Relaxed point defects in W3S7Cs (C2)

Each is one defect in a periodic cell, named by the atoms that it adds and removes. Nearby atoms may have rearranged, and its site needn't be the most stable one. Unless it was free, the lattice is the bulk crystal's, which may come from another functional.

One W vacancy (Cs6S42W17), relaxed in r2SCAN+rVV10:
65
Lattice="7.8148 8.2633 -0.0214 7.8148 -8.2633 -0.0214 14.7698 0 -12.2111" pbc="T T T"
W 21.032 -5.576 -12.22
W 19.466 -2.825 -12.211
W 17.892 -0.064 -12.206
W 21.035 -0.065 -12.217
W 19.462 2.687 -12.222
W 24.136 5.448 -12.227
S 19.462 -6.493 -10.662
S 17.891 -3.748 -10.651
S 24.151 -3.748 -10.675
S 22.597 -0.993 -10.652
S 25.703 -0.994 -10.7
S 21.034 1.769 -10.654
S 24.148 1.76 -10.671
S 19.463 4.537 -10.671
S 22.582 4.523 -10.652
S 21.025 7.278 -10.666
S 21.038 -3.748 -10.646
S 16.329 -0.984 -10.634
S 19.469 -0.98 -10.649
S 14.775 1.768 -10.627
S 17.89 1.773 -10.65
Cs 11.226 0.073 -7.585
Cs 19.455 2.933 -7.551
S 16.381 -4.921 -7.477
Cs 19.301 -2.652 -7.537
S 13.258 2.801 -7.378
S 16.407 5.894 -7.45
S 13.79 -2.43 -7.297
S 21.63 0.119 -7.349
S 16.227 1.514 -6.204
W 15.2 -3.66 -6.128
S 14.168 1.507 -6.058
W 15.197 7.15 -6.125
S 16.611 -2.432 -4.957
S 8.767 0.117 -4.9
S 17.133 2.801 -4.876
S 14.018 -4.921 -4.779
S 13.986 5.894 -4.8
Cs 11.095 -2.653 -4.716
Cs 19.169 0.074 -4.668
Cs 10.944 2.932 -4.702
S 10.935 -6.493 -1.591
S 6.247 -3.748 -1.579
S 9.36 -3.749 -1.608
S 12.507 -3.748 -1.603
S 4.694 -0.994 -1.553
S 7.801 -0.993 -1.602
S 10.929 -0.98 -1.604
S 14.069 -0.984 -1.619
S 6.25 1.761 -1.583
S 9.363 1.77 -1.599
S 12.508 1.772 -1.603
S 15.623 1.767 -1.626
S 7.816 4.523 -1.601
S 10.934 4.537 -1.582
S 9.373 7.278 -1.587
W 9.366 -5.576 -0.033
W 7.814 -2.817 -0.021
W 10.932 -2.825 -0.043
W 9.363 -0.065 -0.036
W 12.506 -0.064 -0.047
W 7.814 2.699 -0.021
W 10.935 2.687 -0.031
W 6.262 5.448 -0.026
W 7.814 8.211 -0.021
